Relaxed structures: Fm-3m Li2S(110) on I-42d CuAlSe2(110)

2 cells of Li2S(110) on 1 of CuAlSe2(110), with [1-12] along [1-11]; the film is strained by −1.5% and −2.7% in the plane and +1.0% along its normal. The learned potential PET-MAD placed the film on the substrate, for up to three pairs of terminations. DFT then relaxed up to 6 Å on each side of the interface, with the rest of the substrate held and the rest of the film rigid, and the same atoms of each slab alone.

The interface (12 Al, 12 Cu, 36 Li, 18 S and 24 Se atoms), relaxed in r2SCAN+rVV10:
102
Lattice="6.7721 0 0 -2.1821 6.4109 0 0 0 53.76" pbc="T T F"
Se 3.432 2.434 6.791
Se -1.087 5.699 7.186
Al 3.074 0.429 7.831
Cu 5.287 3.404 7.797
Cu 2.54 2.913 8.934
Se 2.338 5.476 9.124
Al 4.545 6.397 9.138
Se 0.108 2.388 9.194
Cu 1.213 6.386 11.047
Se 3.455 2.398 11.128
Al -1.056 3.22 11.104
Se -1.074 5.612 11.119
Cu 0 0 13.083
Se 0.033 2.411 13.075
Al 2.295 3.205 13.083
Se 2.319 5.603 13.091
Se 3.41 2.398 15.046
Al 3.386 0 15.054
Cu -1.091 3.205 15.054
Se -1.058 5.616 15.062
Al 0 0 17.025
Se 0.023 2.398 17.033
Cu 2.295 3.205 17.025
Se 2.328 5.616 17.017
Cu 3.386 0 18.996
Se 3.419 2.411 19.004
Al -1.091 3.205 18.996
Se -1.068 5.603 18.988
Cu 0 0 20.967
Se 0.033 2.411 20.959
Al 2.295 3.205 20.967
Se 2.319 5.603 20.975
Al 3.386 0 22.939
Se 3.41 2.398 22.93
Cu -1.091 3.205 22.939
Se -1.058 5.616 22.947
Se 0.035 2.394 24.903
Cu 2.309 3.192 24.923
Se 2.341 5.598 24.879
Al -2.177 6.403 24.916
Al 5.662 3.217 26.828
Cu 1.202 6.383 26.821
Se 3.427 2.377 26.894
Se -1.065 5.604 26.89
Se 0.054 2.401 28.773
Al 2.303 3.309 28.791
Se 2.289 5.647 28.826
Cu 4.615 6.319 28.944
Li 3.135 0.08 30.723
Li 5.516 3.42 30.722
S 3.151 2.587 30.813
Li 0.909 1.664 31.028
Li 3.283 5.04 31.005
S -1.276 5.765 31.003
Li 4.284 1.78 32.885
S -0.237 2.587 32.905
Li 2.023 3.413 32.901
Li -0.196 4.997 32.934
S 2.067 5.807 32.927
Li 6.529 0.168 32.962
Li 3.14 0.183 34.935
Li 0.884 1.793 34.931
S 3.157 2.592 34.913
Li 5.432 3.384 34.93
Li 3.18 5.002 34.937
S -1.314 5.792 34.965
Li 6.526 0.18 36.963
Li 4.272 1.794 36.962
S -0.227 2.59 36.962
Li 2.048 3.386 36.963
Li -0.205 4.999 36.962
S 2.068 5.795 36.962
Li 3.139 0.18 38.984
Li 0.886 1.794 38.983
S 3.159 2.59 38.983
Li 5.434 3.386 38.984
Li 3.182 4.999 38.983
S -1.318 5.795 38.983
Li 6.526 0.18 41.004
Li 4.272 1.794 41.003
S -0.227 2.59 41.003
Li 2.048 3.386 41.004
Li -0.205 4.999 41.003
S 2.068 5.795 41.003
Li 3.138 0.182 43.014
Li 0.89 1.792 43.011
S 3.16 2.59 42.997
Li 5.433 3.387 43.014
Li 3.185 4.997 43.011
S -1.317 5.796 42.997
Li 6.539 0.171 45.022
Li 4.259 1.804 45.024
Li 2.061 3.377 45.022
Li -0.219 5.01 45.024
S -0.225 2.59 45.053
S 2.07 5.796 45.053
Li 1 1.716 46.945
Li 3.295 4.922 46.945
Li 3.035 0.259 46.952
S 3.163 2.591 47.025
Li 5.33 3.464 46.952
S -1.314 5.797 47.025

The strained slab of Fm-3m Li2S(110) alone (36 Li and 18 S atoms), relaxed in r2SCAN+rVV10:
54
Lattice="6.7721 0 0 -2.1821 6.4109 0 0 0 30.24" pbc="T T F"
S 3.163 2.592 7.079
S -1.314 5.798 7.079
Li 3.035 0.26 7.151
Li 1 1.717 7.157
Li 5.33 3.465 7.151
Li 3.295 4.923 7.157
Li 6.54 0.171 9.082
Li 4.26 1.805 9.081
S -0.225 2.591 9.05
Li 2.063 3.377 9.082
Li -0.217 5.01 9.081
S 2.07 5.797 9.05
Li 3.138 0.182 11.089
Li 0.889 1.793 11.092
S 3.16 2.591 11.106
Li 5.433 3.388 11.089
Li 3.184 4.998 11.092
S -1.317 5.796 11.106
Li 6.526 0.181 13.1
Li 4.273 1.794 13.099
S -0.227 2.591 13.099
Li 2.049 3.386 13.1
Li -0.204 5 13.099
S 2.068 5.796 13.099
Li 3.139 0.181 15.121
Li 0.887 1.794 15.12
S 3.159 2.591 15.12
Li 5.434 3.386 15.121
Li 3.182 5 15.12
S -1.318 5.796 15.12
Li 6.526 0.181 17.141
Li 4.273 1.794 17.14
S -0.227 2.591 17.14
Li 2.049 3.386 17.141
Li -0.204 5 17.14
S 2.068 5.796 17.14
Li 0.89 1.792 19.148
S 3.16 2.591 19.134
Li 3.185 4.998 19.148
S -1.317 5.796 19.134
Li 3.138 0.182 19.151
Li 5.433 3.388 19.151
Li 6.539 0.172 21.158
Li 4.259 1.805 21.161
S -0.225 2.591 21.19
Li 2.062 3.377 21.158
Li -0.219 5.01 21.161
S 2.07 5.796 21.19
Li 3.035 0.259 23.089
Li 1 1.717 23.082
Li 5.33 3.465 23.089
Li 3.295 4.922 23.082
S 3.163 2.592 23.161
S -1.314 5.797 23.161
